Relaxed structures: amorphous Ge27S73

A learned potential made each cell by melting and quenching, and set its density. DFT then relaxed only the atoms.

A cell of the glass (Ge22S59), relaxed in r2SCAN-D3:
81
Lattice="13.6763 0 0 0 13.6763 0 0 0 13.6763" pbc="T T T"
S 0.822 5.808 0.144
Ge 13.106 4.06 0.162
S 4.714 9.425 0.472
S 7.715 11.476 0.835
S 0.186 2.149 1.017
S 11.312 4.608 1.375
S 3.857 4.468 1.481
S 5.225 5.999 1.645
Ge 5.949 10.613 1.871
S 10.692 13.081 1.857
Ge 1.955 5.544 2.046
Ge 8.529 12.781 2.447
S 7.901 1.328 2.549
S 5.06 12.442 2.849
S 2.561 7.498 2.894
S 6.724 5.532 2.978
S 12.494 7.529 3.118
Ge 12.433 5.302 3.164
S 6.579 9.157 3.405
S 0.729 4.355 3.498
S 0.847 10.305 3.712
S 4.994 1.978 3.83
Ge 0.755 8.094 4.072
S 7.051 1.676 4.335
S 8.633 11.949 4.527
S 4.844 11.849 4.807
S 11.047 4.92 4.865
S 6.031 5.26 4.878
Ge 6.781 10.761 4.941
S 13.515 13.282 5.311
S 10.016 1.196 5.35
S 8.994 7.282 5.498
Ge 0.285 11.157 5.697
Ge 4.181 2.461 5.832
S 5.333 6.975 5.763
S 2.852 4.252 5.943
Ge 10.918 3.095 6.129
S 1.072 7.19 6.12
S 2.935 0.695 6.343
S 12.335 9.906 6.598
Ge 7.207 7.827 6.684
S 6.922 10.015 7.024
S 12.817 2.616 7.215
S 1.884 10.619 7.174
Ge 12.945 0.395 7.349
S 9.628 0.644 7.307
Ge 9.478 6.103 7.337
S 9.277 3.893 7.437
Ge 0.477 8.901 7.406
S 5.53 3.021 7.529
S 11.057 12.959 7.871
Ge 3.675 4.209 8.012
S 11.523 6.65 8.054
Ge 2.55 1.025 8.496
S 7.783 6.831 8.605
S 3.975 6.259 8.889
S 0.678 13.587 9.003
S 2.278 3.09 9.333
S 4.263 0.011 9.473
S 10.335 9.769 9.466
S 0.286 8.359 9.607
S 0.786 6.349 9.757
Ge 11.018 7.74 9.917
S 2.682 6.22 10.491
S 6.12 9.666 10.801
S 8.43 12.162 11.231
S 2.784 10.967 11.425
Ge 3.434 13.109 11.45
S 12.314 1.785 11.499
Ge 9.348 10.138 11.452
S 12.789 3.777 11.641
S 10.041 13.366 11.714
S 10.807 6.942 11.787
S 7.62 8.749 11.872
S 2.3 1.118 12.327
Ge 4.815 10.704 12.339
S 5.245 12.854 12.74
Ge 0.149 0.862 12.866
S 10.771 10.127 13.166
S 13.279 12.433 13.21
Ge 11.031 12.318 13.452

A cell of the glass (Ge22S59), relaxed in r2SCAN-D3:
81
Lattice="13.6763 0 0 0 13.6763 0 0 0 13.6763" pbc="T T T"
S 0.629 11.971 0.472
S 7.536 12.52 0.891
S 3.925 3.926 1.001
Ge 5.349 12.469 1.435
S 12.896 8.929 1.577
S 8.807 9.138 2.042
S 5 0.86 2.233
S 4.343 5.55 2.288
S 1.121 1.327 2.408
Ge 7.72 11.018 2.523
Ge 0.775 12.799 2.526
S 11.511 4.592 2.677
S 5.53 10.79 2.908
Ge 3.078 0.743 3.361
S 11.866 6.485 3.448
Ge 13.163 9.845 3.424
S 12.688 12.089 3.598
S 2.896 5.369 3.684
S 2.651 12.277 3.658
S 8.362 5.923 3.786
S 12.011 3.34 4.245
S 8.852 11.878 4.274
S 5.915 3.361 4.463
S 1.466 9.428 4.537
Ge 10.215 6.27 4.928
Ge 3.823 3.865 5.132
S 6.942 8.927 5.18
S 11.882 9.086 5.191
S 3.064 1.767 5.34
Ge 7.393 4.698 5.352
S 10.837 4.003 5.824
Ge 7.685 10.922 5.895
S 8.969 3.154 6.037
Ge 0.172 8.583 6.091
S 7 0.375 6.25
S 0.534 6.343 6.267
S 5.983 12.238 6.513
S 9.911 7.112 6.93
Ge 7.74 7.73 6.877
S 6.532 5.867 7.024
S 3.58 8.307 7.125
S 3.492 4.481 7.245
S 0.001 0.924 7.408
Ge 2.396 6.425 7.467
S 9.015 10.417 7.628
S 6.477 1.645 7.744
S 2.781 11.784 7.7
S 0.203 9.347 8.202
S 10.951 12.896 8.304
S 11.873 1.037 8.436
Ge 2.384 9.706 8.442
S 7.65 9.184 8.576
S 1.525 1.386 8.689
S 7.949 1.892 9.171
Ge 2.459 13.152 9.432
S 1.974 6.19 9.634
S 11.36 11.7 9.932
S 4.51 0.143 10.018
S 5.664 6.895 9.955
S 3.098 9.533 10.549
Ge 3.568 7.375 10.634
S 7.589 12.089 10.61
Ge 7.681 0.607 11.014
S 4.153 3.694 10.98
S 9.119 6.912 11.127
S 1.327 12.195 11.065
Ge 9.693 12.172 11.361
Ge 4.374 1.586 11.7
Ge 6.976 7.112 11.754
S 9.723 0.669 11.907
S 6.888 9.211 12.551
S 6.368 1.369 12.671
Ge 4.514 4.954 12.792
S 3.318 6.847 12.758
S 2.602 1.343 13.01
S 9.819 7.196 13.046
Ge 2.321 12.805 12.992
S 10.339 10.875 13.054
S 6.637 5.477 13.23
S 4.255 11.731 13.296
Ge 8.909 9.215 13.498

A cell of the glass (Ge21S58), relaxed in r2SCAN-D3:
79
Lattice="13.5647 0 0 0 13.5647 0 0 0 13.5647" pbc="T T T"
Ge 9.994 3.212 0.435
S 1.182 4.431 0.438
S 2.406 8.504 0.87
S 2.676 1.217 1.031
Ge 4.06 10.022 0.997
Ge 12.719 11.018 1.156
S 11.057 5.004 1.251
S 6.054 9.039 1.28
Ge 4.447 13.347 1.297
Ge 7.005 2.245 1.528
S 7.273 5.68 1.638
S 10.924 12.286 1.572
S 5.912 4.152 1.994
S 9.151 2.135 2.172
S 9.857 10.747 2.453
S 3.663 11.64 2.499
S 6.008 0.617 2.656
S 11.616 7.577 2.975
S 0.199 10.576 3.084
S 13.083 2.349 3.449
S 7.617 6.633 3.418
Ge 6.111 8.336 3.386
S 0.104 0.44 3.786
S 1.012 5.647 3.968
S 4.058 7.754 4.06
Ge 12.164 9.422 4.107
S 10.339 10.66 4.45
S 6.851 10.069 4.575
S 3.052 2.64 4.651
Ge 0.97 3.524 4.72
Ge 12.657 6.568 4.658
S 12.64 13.157 5.377
S 11.388 4.901 5.488
S 9.425 0.352 5.813
S 13.049 8.397 5.897
S 5.564 13.037 6.06
S 9.115 7.799 6.156
Ge 3.973 8.4 6.216
S 2.804 10.333 6.233
Ge 11.486 1.316 6.491
Ge 7.408 9.225 6.543
Ge 2.619 2.09 6.769
S 8.154 1.519 6.896
S 0.683 3.178 6.943
S 2.551 6.728 6.887
Ge 3.837 12.128 7.124
S 2.091 13.533 7.244
S 5.736 8.107 7.523
Ge 11.097 5.54 7.589
S 8.223 10.869 7.767
S 9.155 6.605 7.882
Ge 6.623 12.436 7.944
S 4.148 2.962 8.227
S 11.704 11.841 8.247
S 12.982 6.497 8.386
S 11.698 0.294 8.643
S 7.772 0.608 8.733
S 13.562 11.071 8.677
S 2.802 6.601 8.934
S 11.027 3.841 9.071
S 4.828 11.672 9.063
Ge 3.06 4.444 9.433
Ge 12.746 4.954 9.928
S 13.318 9.563 10.062
S 1.006 3.42 10.15
S 3.885 4.583 11.508
S 12.463 6.005 11.813
Ge 2.104 3.454 12.238
Ge 0.264 9.939 12.231
S 2.08 8.574 12.404
S 4.134 11.007 12.541
S 2.281 1.248 12.57
S 8.279 3.671 12.594
S 11.781 2.383 12.849
S 7.14 1.975 12.864
S 5.444 12.526 13.046
S 0.581 11.906 13.243
Ge 12.601 4.387 13.358
S 12.192 9.186 13.563

A cell of the glass (Ge22S59), relaxed in r2SCAN-D3:
81
Lattice="13.6763 0 0 0 13.6763 0 0 0 13.6763" pbc="T T T"
Ge 3.956 9.217 0.074
S 8.936 11.53 0.279
S 12.052 9.747 0.717
S 5.502 3.012 0.897
Ge 10.536 1.365 1.127
S 3.485 2.766 1.308
S 8.34 1.167 1.448
S 11.228 3.336 1.873
S 11.689 13.377 2.037
S 4.423 8.513 2.122
Ge 10.096 11.812 2.177
S 11.081 9.846 2.532
S 1.136 10.369 2.503
S 2.041 0.166 2.687
S 3.176 3.525 3.208
S 8.242 5.086 3.183
Ge 2.851 9.325 3.46
Ge 8.26 0.646 3.59
Ge 9.985 3.769 3.682
S 6.034 0.673 3.848
Ge 1.719 12.008 3.908
S 8.773 12.167 3.926
Ge 2.359 1.695 4.284
S 2.298 7.369 4.44
S 8.229 8.472 4.51
S 3.608 11.066 4.632
S 9.471 1.953 4.914
S 11.598 4.682 4.924
S 0.351 2.326 5.038
Ge 7.773 6.317 5.019
S 0.169 12.479 5.434
S 5.322 8.488 5.729
S 12.706 8.899 5.676
S 5.623 6.423 5.768
Ge 5.544 1.354 5.875
S 10.709 6.284 5.867
S 3.39 0.783 6.065
Ge 0.982 7.908 6.134
S 7.188 9.205 6.13
S 5.783 3.519 6.371
Ge 13.663 10.646 6.678
S 8.983 5.661 6.786
Ge 0.583 2.862 7.199
S 1.851 9.62 7.295
S 0.342 6.131 7.357
S 1.857 4.716 7.537
S 6.64 0.58 7.666
S 12.202 3.34 8.036
S 12.535 11.568 8.346
S 1.225 1.074 8.442
Ge 6.167 2.664 8.399
S 10.259 8.773 8.819
S 11.837 1.508 8.913
S 4.248 2.657 9.531
S 7.613 3.852 9.561
S 6.988 7.375 9.757
S 3.686 9.246 9.834
Ge 11.952 9.944 9.756
S 13.553 1.296 9.998
S 4.502 12.566 10.039
S 13.567 8.442 10.332
Ge 8.607 8.814 10.34
S 7.224 10.574 10.563
Ge 5.704 8.901 10.803
Ge 4.709 0.95 10.856
Ge 1.765 9.423 11.14
S 11.187 11.339 11.309
S 1.226 11.561 11.376
S 6.778 1.045 11.687
Ge 7.069 3.249 11.665
Ge 3.23 12.331 11.866
S 10.55 3.278 12.026
S 9.485 8.188 12.306
S 3.075 0.82 12.373
S 10.743 1.293 12.565
S 5.629 8.083 12.846
S 8.819 3.978 12.855
S 5.567 4.371 12.984
Ge 10.354 10.114 12.976
S 1.988 8.401 13.096
S 4.232 11.428 13.648

A cell of the glass (Ge22S59), relaxed in r2SCAN-D3:
81
Lattice="13.6763 0 0 0 13.6763 0 0 0 13.6763" pbc="T T T"
Ge 6.162 4.423 0.13
S 12.972 9.244 0.118
Ge 11.598 2.164 0.202
S 2.824 0.385 0.278
S 10.189 0.481 0.474
S 8.002 3.346 0.916
Ge 0.294 3.53 0.909
Ge 4.92 0.045 0.981
S 10.311 7.197 1.414
S 5.309 5.448 1.932
S 12.052 3.334 2.044
Ge 12.28 8.174 1.957
S 4.996 11.769 2.034
S 12.935 12.411 2.035
Ge 2.842 1.578 2.176
S 2.117 3.686 2.151
S 9.259 11.509 2.342
Ge 10.827 13.077 2.318
S 5.045 1.718 2.453
S 0.26 6.795 2.635
S 7.172 5.769 2.794
S 7.833 3.847 2.924
S 1.593 10.18 3.549
Ge 13.196 10.968 3.727
S 2.02 0.189 3.792
S 11.681 9.354 3.76
S 10.644 0.721 4.112
Ge 1.325 8.044 4.174
Ge 5.153 12.452 4.156
S 3.495 7.323 4.275
S 7.032 9.874 4.277
Ge 8.333 11.703 4.362
S 7.082 13.519 4.563
S 3.556 0.059 5.121
S 11.538 3.771 5.281
S 5.365 10.534 5.304
S 13.209 12.026 5.676
Ge 11.217 13.018 5.761
S 3.661 6.446 6.107
S 9.702 11.428 6.093
S 0.504 7.973 6.267
S 8.192 4.458 6.411
S 0.566 5.958 6.65
Ge 12.108 5.292 6.83
S 10.802 7.078 7.026
Ge 10.916 2.63 7.084
S 8.681 2.706 7.336
S 7.554 7.846 7.288
S 11.543 0.563 7.591
S 3.892 7.906 7.557
Ge 8.908 6.13 7.739
S 11.989 3.901 8.57
Ge 5.82 7.36 8.568
S 3.608 11.447 8.758
S 5.587 5.181 9.084
S 9.167 5.632 9.889
S 7.143 11.934 9.889
S 4.595 0.865 10.128
S 0.198 9.123 10.237
S 9.526 9.282 10.206
Ge 4.989 12.35 10.264
S 5.705 8.551 10.457
Ge 7.199 4.873 10.592
Ge 2.638 10.614 10.605
Ge 7.468 9.909 10.787
S 2.087 8.451 10.854
S 0.461 11.094 10.914
S 7.656 2.706 11
S 12.706 4.361 11.72
Ge 5.799 1.744 11.788
S 4.101 11.39 12.089
S 10.868 3.663 12.336
S 6.84 6.03 12.447
Ge 9.812 9.115 12.442
S 4.536 3.271 12.773
S 7.791 9.916 13.004
S 6.523 0.087 13.121
S 10.364 7.025 13.052
S 13.658 5.344 13.253
S 0.044 1.676 13.36
S 11.363 10.455 13.392

A cell of the glass (Ge22S59), relaxed in r2SCAN-D3:
81
Lattice="13.6763 0 0 0 13.6763 0 0 0 13.6763" pbc="T T T"
S 2.996 7.61 0.266
Ge 11.375 9.995 0.847
S 10.539 3.383 0.879
S 13.64 5.516 0.862
S 9.177 10.412 0.914
S 9.792 6.832 1.198
Ge 7.627 6.381 1.304
S 8.831 0.236 1.369
S 1.164 2.193 1.595
S 4.56 1.916 1.733
Ge 6.61 2.829 1.694
Ge 1.746 6.511 1.733
S 6.473 8.088 2.244
Ge 7.955 9.696 2.616
S 0.577 9.782 2.605
S 6.775 11.62 2.645
Ge 2.904 3.018 2.726
S 6.743 4.815 2.686
S 8.213 1.611 2.774
S 12.243 10.07 2.925
S 3.027 5.223 3.08
S 1.136 7.953 3.366
S 3.303 11.615 3.488
Ge 5.374 11.66 4.326
S 9.129 9.441 4.502
S 2.563 2.444 4.878
S 2.268 12.277 5.14
S 5.543 0.064 5.175
S 12.934 5.052 5.279
Ge 3.401 0.489 5.575
S 10.452 0.927 5.712
S 9.285 4.16 5.782
S 6.97 6.852 5.848
S 5.493 10 5.842
Ge 7.511 9.06 5.98
S 8.305 12.328 6.461
S 0.359 6.303 6.628
S 10.324 12.78 6.606
S 5.314 3.591 6.676
Ge 11.303 4.923 6.745
S 2.188 5.592 6.998
Ge 8.486 5.951 7.143
Ge 9.736 2.4 7.253
S 10.493 6.888 7.411
S 3.055 0.741 7.775
Ge 3.762 2.825 8.107
S 8.198 9.197 8.096
S 1.092 9.138 8.246
S 8.022 1.64 8.388
S 11.403 3.398 8.368
Ge 6.623 3.397 8.487
Ge 7.938 11.394 8.473
S 2.102 4.257 8.607
S 13.218 10.441 8.652
S 7.789 5.196 9.098
S 5.872 11.753 9.282
S 11.83 9.444 9.841
S 5.071 2.841 9.954
S 9.351 12.23 9.997
Ge 1.817 8.77 10.344
S 4.065 8.675 10.602
S 4.398 6.643 10.718
S 6.421 13.189 10.686
S 0.94 6.815 10.992
S 9.423 8.622 11.396
S 10.877 5.528 11.499
S 10.111 1.814 11.585
S 7.989 12.24 11.571
S 1.183 10.437 11.652
Ge 12.692 9.931 11.875
S 13.355 2.923 12.034
Ge 2.757 6.256 12.177
Ge 11.24 3.582 12.454
Ge 9.388 6.885 12.59
S 2.931 4.123 12.776
S 7.262 6.102 12.839
S 11.869 11.639 13.079
S 7.097 2.627 13.231
S 12.384 8.348 13.432
Ge 9.182 1.897 13.589
Ge 0.92 3.721 13.668
